Relaxed surfaces of Ti3AlC2 (P63/mmc)

Miller indices refer to the conventional cell with roughly a = 3.1 Å, c = 18.6 Å. A slab's termination, or an adsorbate's site, needn't be the most stable one. Unless it was free, the lattice is the bulk crystal's, which may come from another functional.

A (10-10) slab (8 Al, 16 C and 24 Ti atoms), relaxed in RPBE:
48
Lattice="3.0978 0 0 0 18.798 0 0 0 28.114" pbc="T T F"
Al 0 4.699 7.779
Ti 1.549 2.379 8.412
Ti 1.549 7.02 8.412
C 0 1.248 9.114
C 0 8.15 9.114
Ti 1.549 0.043 10.152
Al 1.549 4.699 10.179
Ti 1.549 9.356 10.152
C 0 10.708 10.874
C 0 17.489 10.874
Ti 0 2.414 10.958
Ti 0 6.985 10.958
C 1.549 1.294 11.846
C 1.549 8.105 11.846
Ti 1.549 11.746 11.783
Ti 1.549 16.451 11.783
Ti 0 0.012 12.733
Ti 0 9.387 12.733
Al 0 4.699 12.793
Al 0 14.098 12.768
Ti 1.549 2.382 13.637
Ti 1.549 7.017 13.637
C 1.549 10.699 13.594
C 1.549 17.497 13.594
C 0 1.301 14.519
C 0 8.098 14.519
Ti 0 11.781 14.477
Ti 0 16.416 14.477
Al 1.549 4.699 15.346
Al 1.549 14.098 15.321
Ti 1.549 9.411 15.381
Ti 1.549 18.786 15.381
Ti 0 2.347 16.331
Ti 0 7.052 16.331
C 0 10.693 16.268
C 0 17.504 16.268
C 1.549 1.309 17.24
C 1.549 8.09 17.24
Ti 1.549 11.813 17.156
Ti 1.549 16.384 17.156
Al 0 14.098 17.935
Ti 0 9.442 17.962
Ti 0 18.754 17.962
C 1.549 10.647 19
C 1.549 17.549 19
Ti 0 11.778 19.702
Ti 0 16.419 19.702
Al 1.549 14.098 20.335

A (10-10) slab with OH added as an adsorbate (16 Al, 32 C, 1 H, 1 O and 48 Ti atoms), relaxed in RPBE with the first 48 atoms held:
98
Lattice="6.1956 0 0 0 18.798 0 0 0 28.114" pbc="T T F"
Al 0 4.699 6.529
Al 3.098 4.699 6.529
Ti 1.549 2.379 7.162
Ti 4.647 2.379 7.162
Ti 1.549 7.02 7.162
Ti 4.647 7.02 7.162
C 0 1.248 7.864
C 3.098 1.248 7.864
C 0 8.15 7.864
C 3.098 8.15 7.864
Ti 1.549 0.043 8.902
Ti 4.647 0.043 8.902
Al 1.549 4.699 8.929
Al 4.647 4.699 8.929
Ti 1.549 9.356 8.902
Ti 4.647 9.356 8.902
C 0 10.708 9.624
C 3.098 10.708 9.624
C 0 17.489 9.624
C 3.098 17.489 9.624
Ti 0 2.414 9.708
Ti 3.098 2.414 9.708
Ti 0 6.985 9.708
Ti 3.098 6.985 9.708
Ti 1.549 11.746 10.533
Ti 4.647 11.746 10.533
Ti 1.549 16.451 10.533
Ti 4.647 16.451 10.533
C 1.549 1.294 10.596
C 4.647 1.294 10.596
C 1.549 8.105 10.596
C 4.647 8.105 10.596
Ti 0 0.012 11.483
Ti 3.098 0.012 11.483
Al 0 4.699 11.543
Al 3.098 4.699 11.543
Ti 0 9.387 11.483
Ti 3.098 9.387 11.483
Al 0 14.098 11.518
Al 3.098 14.098 11.518
C 1.549 10.699 12.344
C 4.647 10.699 12.344
C 1.549 17.497 12.344
C 4.647 17.497 12.344
Ti 1.549 2.382 12.387
Ti 4.647 2.382 12.387
Ti 1.549 7.017 12.387
Ti 4.647 7.017 12.387
Ti 3.099 11.779 13.227
Ti 6.194 11.779 13.227
Ti 3.099 16.419 13.231
Ti 6.195 16.419 13.231
C 0 1.301 13.27
C 3.098 1.301 13.27
C 0 8.099 13.27
C 3.098 8.099 13.27
Al 1.549 4.7 14.096
Al 4.647 4.701 14.098
Ti 1.549 9.409 14.13
Ti 4.647 9.412 14.131
Al 1.549 14.098 14.068
Al 4.647 14.097 14.078
Ti 1.549 18.789 14.133
Ti 4.647 18.786 14.135
C 3.103 10.694 15.02
C 6.19 10.694 15.02
C 3.102 17.505 15.022
C 6.191 17.505 15.022
Ti 0.001 2.351 15.08
Ti 3.097 2.351 15.08
Ti 0.002 7.052 15.083
Ti 3.096 7.052 15.083
Ti 1.549 11.805 15.897
Ti 4.647 11.817 15.923
Ti 1.549 16.397 15.906
Ti 4.647 16.376 15.93
C 1.549 1.317 15.987
C 4.647 1.316 15.983
C 1.549 8.086 15.988
C 4.647 8.086 15.982
Ti 3.104 9.445 16.715
Ti 6.19 9.445 16.715
Al 0.063 14.092 16.695
Al 3.034 14.092 16.695
Ti 3.1 18.763 16.714
Ti 6.193 18.763 16.714
C 1.549 10.63 17.695
C 1.549 17.566 17.738
C 4.647 10.631 17.789
C 4.647 17.59 17.776
Ti -0.001 16.434 18.44
Ti 3.098 16.434 18.44
Ti 0.026 11.768 18.458
Ti 3.072 11.768 18.458
Al 4.647 14.116 18.987
Al 1.549 14.28 19.141
O 1.549 12.518 19.949
H 1.549 12.45 20.917

A (10-10) slab with OH added as an adsorbate (16 Al, 32 C, 1 H, 1 O and 48 Ti atoms), relaxed in RPBE with the first 48 atoms held:
98
Lattice="6.1956 0 0 0 18.798 0 0 0 28.114" pbc="T T F"
Al 0 4.699 6.529
Al 3.098 4.699 6.529
Ti 1.549 2.379 7.162
Ti 4.647 2.379 7.162
Ti 1.549 7.02 7.162
Ti 4.647 7.02 7.162
C 0 1.248 7.864
C 3.098 1.248 7.864
C 0 8.15 7.864
C 3.098 8.15 7.864
Ti 1.549 0.043 8.902
Ti 4.647 0.043 8.902
Al 1.549 4.699 8.929
Al 4.647 4.699 8.929
Ti 1.549 9.356 8.902
Ti 4.647 9.356 8.902
C 0 10.708 9.624
C 3.098 10.708 9.624
C 0 17.489 9.624
C 3.098 17.489 9.624
Ti 0 2.414 9.708
Ti 3.098 2.414 9.708
Ti 0 6.985 9.708
Ti 3.098 6.985 9.708
Ti 1.549 11.746 10.533
Ti 4.647 11.746 10.533
Ti 1.549 16.451 10.533
Ti 4.647 16.451 10.533
C 1.549 1.294 10.596
C 4.647 1.294 10.596
C 1.549 8.105 10.596
C 4.647 8.105 10.596
Ti 0 0.012 11.483
Ti 3.098 0.012 11.483
Al 0 4.699 11.543
Al 3.098 4.699 11.543
Ti 0 9.387 11.483
Ti 3.098 9.387 11.483
Al 0 14.098 11.518
Al 3.098 14.098 11.518
C 1.549 10.699 12.344
C 4.647 10.699 12.344
C 1.549 17.497 12.344
C 4.647 17.497 12.344
Ti 1.549 2.382 12.387
Ti 4.647 2.382 12.387
Ti 1.549 7.017 12.387
Ti 4.647 7.017 12.387
Ti 0 11.78 13.23
Ti 3.098 11.778 13.229
Ti 0 16.416 13.228
Ti 3.098 16.416 13.23
C 0 1.298 13.268
C 3.098 1.299 13.27
C 0 8.098 13.27
C 3.098 8.098 13.271
Al 1.548 4.701 14.098
Al 4.648 4.701 14.098
Ti 1.549 9.41 14.133
Ti 4.647 9.41 14.133
Al 1.552 14.101 14.062
Al 4.644 14.101 14.062
Ti 1.549 18.789 14.125
Ti 4.647 18.789 14.125
C 0 10.691 15.02
C 3.098 10.691 15.02
C 0 17.502 15.033
C 3.098 17.501 15.026
Ti 0 2.35 15.079
Ti 3.098 2.351 15.078
Ti 0 7.049 15.082
Ti 3.098 7.05 15.082
Ti 1.549 11.812 15.913
Ti 4.647 11.813 15.913
Ti 1.552 16.39 15.921
Ti 4.644 16.39 15.921
C 1.549 1.313 15.982
C 4.647 1.313 15.982
C 1.549 8.086 15.988
C 4.647 8.086 15.988
Al 0 14.107 16.624
Al 3.098 14.103 16.629
Ti 0 9.439 16.712
Ti 3.098 9.441 16.714
Ti 0 18.758 16.709
Ti 3.098 18.765 16.718
C 1.562 17.558 17.722
C 4.634 17.558 17.722
C 1.55 10.634 17.755
C 4.646 10.634 17.755
Ti 0 11.766 18.448
Ti 3.098 11.778 18.439
Ti 3.098 16.475 18.482
Ti 0.001 16.548 18.705
Al 1.545 14.091 18.96
Al 4.652 14.09 18.96
O 0.003 16.998 20.506
H 6.194 16.542 21.357
